Relaxed structures from a DFT study of an O vacancy in amorphous In-Ga-Zn oxide (In:Ga:Zn = 10:1:1)

They can include metastable forms and reference structures, such as a clean host or a free molecule. Learned potentials proposed many of the starting structures, and made any amorphous part.

A periodic cell (Ga6In60O104Zn6, charge +2), relaxed in HSE06:
176
Lattice="13.3139 0 0 0 13.3139 0 0 0 13.3139" pbc="T T T"
O 1.858 7.751 0.011
O 2.469 4.779 0.079
Zn 10.993 5.512 0.118
O 12.896 5.621 0.117
In 6.33 3.292 0.225
In 6.364 6.645 0.361
In 6.77 9.575 0.424
In 10.477 9.652 0.399
O 1.715 2.36 0.626
O 8.691 10.502 0.606
O 6.195 11.523 0.927
In 13.137 11.476 1.011
In 8.129 12.506 0.999
O 9.969 0.109 1.099
O 4.636 2.355 1.061
O 5.136 8.403 1.148
In 2.76 9.547 1.067
O 4.888 5.448 1.245
In 3.07 6.462 1.24
O 9.619 3.074 1.575
Ga 8.536 4.672 1.665
O 10.076 5.689 1.72
In 0.149 1.528 1.752
In 2.923 3.434 1.974
O 11.389 10.636 2.123
O 1.197 10.471 2.155
O 6.879 0.413 2.34
O 6.989 3.579 2.263
O 7.475 6.202 2.333
O 12.767 13.04 2.334
In 5.1 12.26 2.487
O 12.669 7.778 2.626
O 2.714 8.049 2.609
O 3.787 10.631 2.612
O 2.189 5.302 2.829
In 5.648 2.058 2.994
O 12.254 2.759 2.985
In 10.72 12.643 2.95
O 4.183 0.599 3.226
Ga 10.414 2.749 3.18
In 5.825 5.188 3.201
In 11.274 6.022 3.3
In 4.729 8.651 3.329
O 1.643 2.138 3.361
O 8.773 11.781 3.43
O 4.334 3.701 3.54
In 1.024 6.948 3.5
O 6.8 8.908 3.492
In 12.308 9.571 3.656
Ga 2.236 10.774 3.808
O 9.816 1.187 3.983
In 7.987 7.176 4.105
O 4.723 6.694 4.181
O 10.059 7.38 4.154
In 7.753 0.167 4.275
Ga 2.755 0.946 4.291
O 10.173 4.255 4.254
O 12.927 5.55 4.41
O 6.096 11.849 4.396
O 2.042 12.544 4.477
In 0.129 3.213 4.623
In 7.751 10.381 4.618
In 3.256 5.287 4.812
O 0.655 10.265 4.781
O 6.678 1.949 4.863
O 11.487 12.475 4.911
O 3.707 9.878 5.025
O 7.074 5.352 5.055
In 0.157 12.61 5.334
O 1.922 7.028 5.367
Zn 7.753 3.534 5.468
O 11.445 9.56 5.537
O 1.584 4.272 5.624
O 8.362 8.57 5.656
O 13.278 1.36 5.777
O 3.397 1.61 5.846
In 10.422 0.638 5.986
Ga 10.533 4.258 6.084
In 10.432 7.86 6.171
In 5.063 11.37 6.158
O 8.576 13.071 6.155
O 4.306 4.273 6.354
In 3.06 8.475 6.425
O 9.424 2.799 6.482
O 12.27 3.823 6.501
In 5.32 1.938 6.571
In 0.405 5.813 6.594
O 6.997 10.576 6.704
Zn 2.699 3.161 6.782
O 10.018 5.844 6.798
In 13.059 9.662 6.848
In 5.828 5.511 6.958
O 12.521 7.515 7.05
O 5.708 13.194 7.168
O 6.766 3.422 7.27
O 4.504 7.302 7.301
O 0.246 11.753 7.288
In 7.505 8.687 7.543
O 1.621 9.293 7.628
In 12.842 2.138 7.684
O 4.122 10.628 7.832
O 11.228 0.728 7.891
In 7.683 12.372 7.86
O 2.033 6.015 8.001
O 7.257 6.601 8.004
O 9.548 8.323 8.129
O 1.371 3.02 8.169
In 8.439 2.761 8.366
In 2.134 11.204 8.382
O 2.736 13.163 8.524
O 4.457 1.948 8.566
In 9.254 6.202 8.703
Zn 12.647 12.722 8.653
O 12.813 5.457 8.876
Ga 3.512 6.728 8.863
O 12.118 9.581 8.956
O 8.371 0.822 9.132
O 9.213 11.526 9.146
O 4.974 5.461 9.207
In 12.49 7.506 9.219
Zn 10.212 9.865 9.166
In 4.752 13.175 9.151
O 9.698 4.151 9.345
O 0.055 1.08 9.529
In 2.175 1.609 9.499
O 6.801 8.888 9.484
O 6.484 11.822 9.49
In 1.381 4.734 9.56
In 5.085 10.085 9.724
Zn 10.166 13.267 9.749
In 5.105 3.404 9.805
O 3.885 8.358 9.859
O 7.185 3.158 10.1
In 6.238 6.959 10.095
O 10.791 6.692 10.231
O 1.371 10.871 10.283
O 11.855 12.194 10.335
O 2.965 3.568 10.356
In 11.526 4.601 10.36
O 8.154 6.221 10.617
O 2.483 6.33 10.602
O 4.068 11.706 10.581
In 12.782 10.396 10.877
In 7.998 10.908 10.851
In 7.44 1.104 11.015
O 0.037 3.804 10.953
O 0.188 8.22 10.993
O 5.38 0.763 11.138
O 9.665 9.631 11.15
O 10.567 1.138 11.301
In 2.324 8.433 11.258
O 2.249 0.879 11.403
In 8.46 4.234 11.385
In 12.631 0.669 11.508
In 9.37 7.632 11.63
In 3.718 5.099 11.779
O 6.217 10.225 11.773
In 2.326 12.077 11.805
O 5.285 6.479 11.87
O 4.985 3.394 11.956
O 10.41 4.23 12.111
O 7.692 12.643 12.124
In 5.442 12.145 12.235
O 2.802 10.104 12.464
In 3.726 1.547 12.649
O 8.048 2.328 12.586
O 0.358 12.494 12.618
In 0.55 3.842 12.925
O 7.82 7.934 13.006
O 12.454 9.914 12.952
O 10.897 7.67 13.117
In 13.06 7.678 13.05
In 10.18 1.919 13.215
O 12.408 2.06 13.244
O 7.669 4.92 13.266
O 3.8 12.841 13.312

A periodic cell (Ga6In60O104Zn6, charge +2), relaxed in r2SCAN:
176
Lattice="13.3139 0 0 0 13.3139 0 0 0 13.3139" pbc="T T T"
O 1.878 7.784 0.025
O 3.736 12.853 0.03
O 2.457 4.791 0.109
Zn 10.971 5.524 0.102
In 6.341 3.233 0.236
O 12.878 5.606 0.171
In 10.4 9.644 0.305
In 6.363 6.619 0.368
In 6.749 9.565 0.535
O 1.762 2.33 0.617
O 8.64 10.537 0.591
In 13.006 11.484 0.949
In 2.934 9.533 1.048
O 6.129 11.514 0.99
In 8.102 12.531 1.035
O 9.99 0.099 1.062
O 4.632 2.333 1.081
O 5.029 8.436 1.199
O 4.881 5.446 1.285
In 3.075 6.497 1.265
O 9.624 3.076 1.552
Ga 8.531 4.652 1.656
O 10.041 5.716 1.709
In 0.175 1.517 1.772
O 1.255 10.562 1.854
In 2.939 3.474 1.963
O 11.308 10.621 2.095
O 7.002 3.568 2.281
O 7.473 6.196 2.317
O 6.872 0.427 2.359
O 12.775 13.018 2.363
O 12.689 7.776 2.492
In 5.081 12.241 2.584
O 2.715 8.085 2.664
O 2.18 5.322 2.849
O 3.703 10.65 2.794
O 12.256 2.807 2.942
In 10.699 12.654 2.938
In 5.635 2.053 3.008
Ga 10.416 2.772 3.159
In 5.846 5.173 3.24
In 11.311 6.028 3.237
O 4.164 0.598 3.28
O 6.909 8.94 3.306
O 1.622 2.169 3.369
In 4.773 8.642 3.425
O 8.761 11.801 3.399
In 1.039 7.022 3.513
Ga 1.959 10.938 3.518
O 4.324 3.692 3.567
In 12.058 9.456 3.648
O 9.817 1.216 3.958
In 8.075 7.197 4.023
O 10.19 7.534 4.078
O 10.196 4.301 4.224
O 4.75 6.666 4.241
In 7.756 0.178 4.312
Ga 2.722 0.973 4.305
O 12.938 5.609 4.412
O 6.152 11.868 4.433
O 1.925 12.594 4.402
In 0.099 3.256 4.61
O 0.566 10.24 4.584
In 7.769 10.368 4.591
In 3.247 5.266 4.818
O 6.668 1.964 4.877
O 11.399 12.426 4.914
O 7.132 5.345 5.05
O 4.269 9.644 5.235
In 0.064 12.615 5.303
O 1.935 7.022 5.395
Zn 7.763 3.528 5.464
O 1.577 4.256 5.637
O 8.331 8.511 5.636
O 11.395 9.607 5.598
O 13.055 1.378 5.741
O 3.336 1.582 5.889
In 10.463 0.706 5.971
Ga 10.528 4.292 6.061
In 10.425 7.865 6.198
In 5.151 11.324 6.223
O 8.6 13.151 6.191
O 4.319 4.222 6.363
In 3.158 8.409 6.429
O 9.445 2.816 6.457
O 12.271 3.893 6.505
In 5.296 1.949 6.572
In 0.401 5.81 6.615
O 7.122 10.599 6.73
Zn 2.696 3.168 6.815
O 9.972 5.864 6.773
In 13.075 9.647 6.83
In 5.85 5.485 6.957
O 12.514 7.518 7.06
O 0.243 11.741 7.249
O 5.743 13.209 7.182
O 6.781 3.423 7.272
O 4.555 7.224 7.37
O 1.675 9.311 7.531
In 7.496 8.686 7.56
In 12.8 2.178 7.699
O 11.194 0.742 7.926
In 7.734 12.385 7.897
O 2.043 5.989 8.009
O 7.248 6.599 8.04
O 4.18 10.712 7.95
O 1.352 3.036 8.169
O 9.546 8.331 8.154
In 8.451 2.732 8.355
In 2.145 11.182 8.39
O 2.701 13.15 8.524
O 4.404 1.941 8.562
Zn 12.633 12.721 8.601
In 9.238 6.191 8.716
O 12.802 5.445 8.889
Ga 3.514 6.685 8.901
O 12.132 9.578 8.951
In 4.741 13.143 9.131
O 8.402 0.807 9.156
Zn 10.228 9.87 9.188
O 9.238 11.516 9.212
O 9.691 4.136 9.344
O 4.957 5.415 9.285
In 12.482 7.499 9.261
O 0.064 1.069 9.469
In 2.176 1.603 9.496
O 6.844 8.909 9.535
O 6.511 11.848 9.543
In 1.369 4.719 9.589
In 5.095 10.084 9.826
Zn 10.201 13.274 9.763
In 5.086 3.352 9.853
O 3.913 8.328 9.867
O 7.176 3.12 10.093
In 6.205 6.972 10.107
O 10.767 6.665 10.242
O 1.442 10.688 10.308
O 11.883 12.196 10.292
O 2.93 3.525 10.419
In 11.517 4.567 10.373
O 8.119 6.195 10.641
O 2.455 6.327 10.616
O 4.066 11.746 10.614
In 12.782 10.401 10.887
In 7.992 10.889 10.91
In 7.401 1.074 11.009
O 0.022 3.739 10.964
O 0.153 8.193 11.046
O 5.319 0.805 11.152
In 2.296 8.476 11.24
O 9.693 9.62 11.224
O 10.635 1.176 11.268
O 2.12 0.852 11.42
In 8.447 4.2 11.383
In 12.717 0.712 11.474
In 9.344 7.593 11.644
In 3.713 5.12 11.799
O 6.197 10.215 11.838
In 2.319 12.032 11.833
O 5.25 6.542 11.911
O 4.975 3.422 11.993
O 10.405 4.194 12.135
O 7.643 12.649 12.174
In 5.409 12.158 12.292
O 2.989 10.09 12.436
O 0.303 12.405 12.525
O 8.057 2.297 12.584
In 3.631 1.561 12.668
In 0.543 3.839 12.95
O 12.4 9.89 12.941
O 10.877 7.63 13.127
O 7.817 7.941 13.062
In 10.208 1.919 13.19
In 13.062 7.697 13.172
O 12.446 2.048 13.262
O 7.658 4.898 13.264

A periodic cell (Ga6In60O104Zn6, charge +2), relaxed in HSE06:
176
Lattice="13.3139 0 0 0 13.3139 0 0 0 13.3139" pbc="T T T"
O 1.856 7.771 0.018
O 3.747 12.84 0.004
O 2.467 4.784 0.097
Zn 10.987 5.519 0.125
O 12.891 5.624 0.117
In 6.339 3.245 0.223
In 10.412 9.646 0.338
In 6.362 6.624 0.363
In 6.746 9.576 0.495
O 1.731 2.35 0.619
O 8.649 10.523 0.617
In 13.019 11.492 0.916
O 6.136 11.52 0.985
In 8.096 12.518 1.028
O 9.956 0.1 1.092
O 4.633 2.34 1.064
In 2.917 9.529 1.05
O 5.041 8.48 1.195
O 4.875 5.486 1.274
In 3.048 6.483 1.257
O 9.62 3.068 1.571
Ga 8.533 4.655 1.658
O 10.07 5.682 1.734
In 0.158 1.534 1.766
O 1.244 10.57 1.851
In 2.931 3.46 1.954
O 11.338 10.625 2.093
O 6.985 3.563 2.259
O 7.476 6.181 2.328
O 12.746 13.033 2.288
O 6.879 0.403 2.375
O 12.666 7.78 2.611
O 2.707 8.071 2.638
In 5.1 12.223 2.597
O 2.176 5.31 2.837
O 3.694 10.659 2.784
In 10.703 12.655 2.944
In 5.643 2.044 2.997
O 12.253 2.772 2.978
Ga 10.414 2.765 3.179
In 5.835 5.169 3.216
O 4.177 0.59 3.257
In 11.289 6.031 3.294
O 1.636 2.183 3.352
In 4.762 8.632 3.416
O 6.883 8.906 3.376
O 4.328 3.688 3.535
In 1.034 6.989 3.513
Ga 1.963 10.987 3.498
O 8.784 11.781 3.455
In 12.147 9.525 3.654
O 9.811 1.208 3.98
In 8.026 7.168 4.07
O 10.11 7.446 4.139
O 4.732 6.653 4.204
In 7.753 0.158 4.316
Ga 2.74 0.994 4.286
O 10.197 4.277 4.255
O 12.939 5.573 4.414
O 6.154 11.847 4.44
O 1.923 12.633 4.377
In 0.117 3.25 4.617
O 0.588 10.315 4.589
In 7.767 10.347 4.605
In 3.252 5.255 4.803
O 6.663 1.946 4.871
O 11.446 12.481 4.907
O 7.098 5.337 5.054
O 4.263 9.63 5.231
In 0.101 12.636 5.343
O 1.937 7.013 5.379
Zn 7.746 3.517 5.477
O 1.585 4.264 5.637
O 11.432 9.571 5.582
O 8.327 8.515 5.659
O 13.209 1.39 5.765
O 3.373 1.595 5.865
In 10.428 0.682 5.982
Ga 10.533 4.279 6.087
In 10.419 7.861 6.198
In 5.163 11.295 6.227
O 8.58 13.144 6.202
O 4.314 4.245 6.352
In 3.149 8.396 6.41
O 9.429 2.821 6.486
O 12.274 3.868 6.511
In 5.311 1.917 6.58
In 0.414 5.816 6.604
O 7.119 10.588 6.742
Zn 2.705 3.161 6.803
O 10.008 5.858 6.807
In 13.066 9.65 6.856
In 5.838 5.482 6.964
O 12.528 7.516 7.067
O 5.737 13.188 7.186
O 6.766 3.405 7.279
O 0.24 11.742 7.264
O 4.532 7.218 7.364
O 1.685 9.347 7.482
In 7.5 8.674 7.567
In 12.835 2.173 7.685
O 11.228 0.754 7.888
In 7.719 12.381 7.901
O 2.017 6.014 8.026
O 7.255 6.581 8.031
O 4.18 10.742 7.953
O 1.371 3.031 8.178
O 9.543 8.326 8.151
In 8.439 2.748 8.373
In 2.151 11.195 8.375
O 2.703 13.16 8.542
O 4.438 1.927 8.572
Zn 12.639 12.743 8.613
In 9.244 6.193 8.722
O 12.798 5.451 8.91
Ga 3.508 6.691 8.901
O 12.123 9.572 8.956
In 4.737 13.13 9.132
O 8.395 0.822 9.164
In 12.472 7.496 9.247
Zn 10.213 9.864 9.199
O 9.225 11.522 9.204
O 4.96 5.418 9.272
O 9.688 4.144 9.357
O 0.055 1.091 9.498
In 2.174 1.608 9.508
O 6.791 8.874 9.51
O 6.508 11.836 9.536
In 1.369 4.723 9.585
In 5.09 3.358 9.84
In 5.085 10.076 9.811
Zn 10.182 13.268 9.774
O 3.871 8.347 9.856
O 7.177 3.137 10.106
In 6.219 6.942 10.099
O 10.766 6.686 10.245
O 1.424 10.757 10.278
O 11.867 12.197 10.286
O 2.943 3.542 10.393
In 11.515 4.59 10.381
O 8.133 6.206 10.644
O 2.47 6.317 10.621
O 4.078 11.729 10.616
In 12.796 10.421 10.866
In 7.987 10.915 10.899
In 7.407 1.087 11.018
O 0.022 3.772 10.966
O 0.175 8.21 11.006
O 5.346 0.784 11.156
O 9.646 9.619 11.206
O 10.605 1.143 11.308
In 2.309 8.452 11.253
O 2.18 0.862 11.416
In 8.453 4.211 11.389
In 12.674 0.704 11.48
In 9.338 7.608 11.651
In 3.721 5.107 11.792
O 6.208 10.228 11.823
In 2.325 12.044 11.812
O 5.263 6.519 11.896
O 4.98 3.412 11.979
O 10.4 4.224 12.128
O 7.653 12.652 12.169
In 5.417 12.159 12.278
O 2.91 10.086 12.442
O 0.309 12.424 12.503
O 8.053 2.308 12.585
In 3.668 1.542 12.665
In 0.549 3.844 12.935
O 12.384 9.905 12.908
O 10.875 7.651 13.126
In 13.054 7.691 13.069
O 7.805 7.94 13.062
In 10.193 1.906 13.217
O 12.426 2.055 13.255
O 7.656 4.901 13.266

A periodic cell (Ga6In60O104Zn6, charge +2), relaxed in r2SCAN:
176
Lattice="13.3139 0 0 0 13.3139 0 0 0 13.3139" pbc="T T T"
O 1.922 7.726 0.044
O 12.542 2.174 0.092
O 2.379 4.855 0.136
In 13.084 7.746 0.06
In 6.324 3.319 0.229
Zn 10.734 5.729 0.272
In 6.204 6.689 0.296
O 2.013 2.357 0.485
In 6.858 9.626 0.511
O 8.778 10.583 0.546
O 12.66 5.568 0.71
O 6.27 11.626 0.796
In 8.243 12.611 0.762
O 10.047 0.332 0.947
O 5.034 8.524 1.02
In 10.471 9.502 0.96
In 2.941 9.581 0.99
O 4.764 2.253 1.072
In 13.195 11.401 1.199
In 0.644 1.128 1.333
O 4.77 5.514 1.326
In 2.863 6.466 1.464
O 9.663 3.276 1.66
Ga 8.479 4.766 1.73
In 3.035 3.469 1.972
O 9.979 5.922 2.175
O 12.91 7.781 2.2
O 1.413 10.52 2.175
O 11.388 11.03 2.189
O 7.007 3.64 2.292
O 7.357 6.277 2.257
O 7.119 0.361 2.362
In 5.279 12.261 2.462
O 13.001 13.158 2.524
O 3.95 10.668 2.598
O 2.717 8.195 2.683
In 12.06 5.867 2.819
In 10.924 13.05 2.776
O 2.046 5.161 2.865
O 10.065 8.823 2.922
In 5.754 2.046 2.994
O 6.896 9.056 3.058
O 4.284 0.552 3.206
O 12.116 3.673 3.167
O 1.64 1.987 3.27
Ga 10.373 2.995 3.314
In 5.805 5.255 3.284
In 8.548 7.516 3.31
In 4.79 8.668 3.272
O 4.386 3.652 3.554
In 0.819 8.13 3.811
Ga 2.398 10.766 3.819
O 9.099 11.649 3.763
O 10.088 1.254 3.978
In 10.856 10.372 4.135
Ga 2.839 0.886 4.238
O 4.644 6.78 4.168
In 7.901 0.113 4.329
O 6.244 11.852 4.377
In 7.723 10.262 4.52
O 2.103 12.495 4.539
In 0.198 2.98 4.568
O 9.532 3.971 4.622
In 3.136 5.408 4.73
O 12.334 6.704 4.748
O 6.755 1.873 4.839
O 1.021 9.925 4.909
O 11.59 12.29 4.85
O 3.902 9.875 5.006
O 6.867 5.303 5.085
Zn 7.718 3.604 5.28
O 8.667 8.325 5.3
O 1.857 7.133 5.38
In 0.243 12.594 5.447
O 1.544 4.28 5.463
O 12.922 1.305 5.788
O 3.398 1.583 5.802
O 11.452 9.483 5.859
In 10.675 0.605 6.051
O 12.385 4.032 6.11
In 5.128 11.328 6.122
Ga 10.572 4.16 6.16
In 10.723 7.56 6.151
O 8.72 13.226 6.224
O 4.245 4.237 6.304
In 0.341 5.84 6.392
In 5.345 1.954 6.512
In 3.061 8.606 6.47
O 7.095 10.398 6.573
Zn 2.665 3.187 6.679
In 5.772 5.484 6.894
O 10.008 5.731 6.854
O 10.184 2.564 7.039
In 13.141 9.604 7.051
O 5.773 13.134 7.094
O 6.939 3.32 7.15
O 4.294 7.165 7.277
In 7.638 8.497 7.328
O 0.358 11.683 7.338
O 12.571 7.402 7.429
O 4.135 10.458 7.734
In 12.591 2.294 7.828
In 7.733 12.347 7.801
O 1.668 9.195 7.923
O 11.456 0.358 7.992
O 1.368 2.843 8.004
O 7.245 6.522 7.97
O 9.612 8.202 7.994
O 1.716 5.889 8.06
In 8.502 2.694 8.364
O 2.808 13.113 8.377
O 4.526 1.899 8.523
In 2.224 11.153 8.541
O 12.401 4.14 8.813
In 9.286 6.155 8.78
Ga 3.33 6.586 8.816
Zn 12.943 12.645 8.944
Zn 10.176 9.762 8.99
O 9.236 11.442 8.994
O 4.895 5.403 9.122
O 12.108 9.634 9.088
In 4.792 13.141 9.101
O 8.486 0.756 9.183
O 6.852 8.857 9.307
In 2.208 1.535 9.386
O 6.481 11.777 9.415
O 9.49 4.145 9.53
In 1.13 4.507 9.518
In 12.451 7.544 9.495
Zn 10.26 13.149 9.509
In 5.128 9.989 9.637
O 0.088 1.159 9.663
In 5.024 3.4 9.797
O 3.939 8.234 9.881
In 6.13 6.969 9.981
O 7.09 3.095 10.091
O 0.941 11.401 10.24
O 2.868 3.524 10.295
O 10.798 6.613 10.277
O 3.946 11.57 10.43
O 2.374 6.264 10.531
In 11.376 3.943 10.588
O 8.076 6.326 10.639
O 11.692 12.353 10.653
In 8.038 10.857 10.758
In 7.434 1.127 10.992
O 9.696 9.586 10.955
O 5.378 0.664 11.117
In 12.543 10.413 11.055
O 10.85 1.862 11.214
O 0.158 8.273 11.183
O 2.32 0.84 11.316
O 13.31 4.387 11.29
In 2.342 8.265 11.308
In 8.316 4.318 11.376
In 12.647 0.762 11.596
In 9.357 7.689 11.662
O 6.25 10.173 11.727
In 3.568 5.056 11.781
O 5.225 6.374 11.795
In 2.256 12.111 11.809
O 4.898 3.37 11.97
O 7.8 12.633 11.978
In 5.408 12.062 12.142
O 10.239 4.358 12.354
O 2.549 10.103 12.367
In 3.764 1.526 12.621
O 8.041 2.341 12.603
O 0.468 12.832 13.039
O 7.842 7.923 13.149
O 12.398 9.952 13.143
In 10.216 2.228 13.235
In 0.472 3.971 13.207
O 10.868 7.67 13.179
O 7.606 4.979 13.292
O 3.776 12.765 13.259

A periodic cell (Ga6In60O104Zn6, charge +2), relaxed in r2SCAN:
176
Lattice="13.3139 0 0 0 13.3139 0 0 0 13.3139" pbc="T T T"
O 1.934 7.707 0.038
O 12.536 2.191 0.078
O 2.384 4.851 0.124
In 13.095 7.738 0.066
In 6.31 3.329 0.222
Zn 10.736 5.722 0.268
In 6.212 6.685 0.291
O 2.011 2.352 0.457
In 6.872 9.62 0.549
O 8.779 10.595 0.53
O 12.659 5.569 0.71
O 6.247 11.608 0.828
In 8.228 12.616 0.776
O 10.039 0.333 0.941
In 10.459 9.496 0.941
O 5.029 8.532 1.038
In 2.974 9.553 0.972
O 4.762 2.238 1.059
In 13.126 11.438 1.114
In 0.636 1.141 1.315
O 4.79 5.472 1.289
In 2.892 6.448 1.464
O 9.662 3.272 1.657
Ga 8.479 4.757 1.721
In 3.034 3.459 1.942
O 1.379 10.553 2.021
O 9.979 5.918 2.174
O 12.933 7.775 2.21
O 11.373 11.031 2.171
O 7.009 3.619 2.282
O 7.358 6.261 2.258
O 7.122 0.351 2.371
In 5.279 12.228 2.509
O 12.974 13.161 2.471
O 2.739 8.188 2.652
O 3.894 10.666 2.705
O 2.035 5.141 2.846
In 12.062 5.865 2.817
In 10.909 13.047 2.775
O 10.094 8.813 2.906
In 5.751 2.02 2.977
O 6.945 9.06 2.991
O 4.268 0.533 3.195
O 1.627 1.997 3.245
O 12.106 3.67 3.159
Ga 10.365 2.993 3.314
In 5.817 5.213 3.271
In 8.574 7.508 3.279
In 4.825 8.633 3.301
O 4.372 3.62 3.539
Ga 2.251 10.884 3.629
In 0.884 8.063 3.798
O 9.117 11.648 3.773
O 10.088 1.252 3.979
O 4.606 6.7 4.09
In 10.864 10.369 4.122
Ga 2.825 0.904 4.217
In 7.902 0.11 4.345
O 6.285 11.856 4.386
In 7.731 10.243 4.503
O 2.011 12.536 4.473
In 0.19 2.986 4.552
O 9.525 3.957 4.629
In 3.145 5.331 4.713
O 6.741 1.868 4.829
O 12.34 6.673 4.751
O 1.351 9.826 4.872
O 11.607 12.285 4.851
O 6.849 5.287 5.09
O 4.43 9.597 5.155
Zn 7.71 3.595 5.289
O 8.69 8.32 5.276
O 1.871 7.058 5.367
O 1.551 4.24 5.468
In 0.229 12.646 5.519
O 12.909 1.33 5.795
O 3.381 1.542 5.803
O 11.58 9.434 5.78
In 10.673 0.611 6.051
O 12.385 4.032 6.106
In 10.743 7.551 6.134
Ga 10.573 4.16 6.16
In 5.226 11.275 6.163
O 8.722 13.261 6.242
O 4.266 4.165 6.31
In 0.347 5.817 6.395
In 3.078 8.587 6.365
In 5.337 1.947 6.507
O 7.22 10.434 6.594
Zn 2.662 3.148 6.689
O 10.007 5.732 6.846
In 5.75 5.48 6.893
O 10.209 2.565 7.057
In 13.135 9.562 7.135
O 5.8 13.131 7.106
O 6.949 3.299 7.152
O 4.263 7.12 7.254
In 7.646 8.498 7.317
O 0.356 11.648 7.345
O 12.57 7.379 7.448
In 12.577 2.301 7.837
O 4.163 10.527 7.783
In 7.762 12.351 7.825
O 1.716 9.178 7.866
O 11.475 0.338 7.982
O 1.357 2.839 8.01
O 7.24 6.525 7.954
O 9.626 8.201 7.973
O 1.697 5.88 8.066
In 8.507 2.681 8.364
O 2.788 13.107 8.382
O 4.512 1.883 8.52
In 2.245 11.134 8.527
O 12.396 4.149 8.815
In 9.271 6.153 8.768
Ga 3.318 6.587 8.797
Zn 10.156 9.743 9.008
O 9.257 11.442 9.024
Zn 12.963 12.641 8.957
O 4.893 5.393 9.123
O 12.097 9.592 9.1
In 4.787 13.118 9.088
O 8.506 0.754 9.202
O 6.855 8.853 9.297
In 2.211 1.532 9.385
O 6.502 11.781 9.437
O 9.481 4.145 9.524
In 1.129 4.499 9.523
In 12.449 7.491 9.519
Zn 10.279 13.149 9.514
O 0.085 1.164 9.659
In 5.14 9.99 9.659
In 5.021 3.389 9.784
O 3.95 8.228 9.871
In 6.116 6.971 9.969
O 7.086 3.084 10.083
O 0.952 11.37 10.222
O 2.864 3.516 10.297
O 10.778 6.59 10.281
O 3.961 11.574 10.449
O 2.381 6.259 10.521
In 11.365 3.957 10.586
O 8.062 6.322 10.634
O 11.71 12.345 10.651
In 8.043 10.861 10.784
In 7.422 1.122 10.994
O 9.688 9.569 10.966
In 12.548 10.397 11.04
O 5.369 0.66 11.118
O 10.846 1.865 11.203
O 0.163 8.255 11.183
O 2.318 0.828 11.309
O 13.295 4.428 11.289
In 2.353 8.25 11.303
In 8.307 4.311 11.368
In 12.645 0.776 11.585
In 9.346 7.671 11.668
O 6.258 10.163 11.748
In 3.578 5.057 11.771
O 5.221 6.392 11.795
In 2.261 12.097 11.798
O 4.899 3.369 11.957
O 7.774 12.635 12.002
In 5.409 12.056 12.156
O 10.229 4.354 12.353
O 2.569 10.086 12.353
In 3.767 1.511 12.606
O 8.034 2.344 12.599
O 0.462 12.851 12.996
O 12.372 9.941 13.114
In 10.207 2.226 13.227
In 0.474 3.981 13.196
O 10.872 7.66 13.175
O 7.856 7.917 13.176
O 7.608 4.978 13.285
O 3.764 12.752 13.259
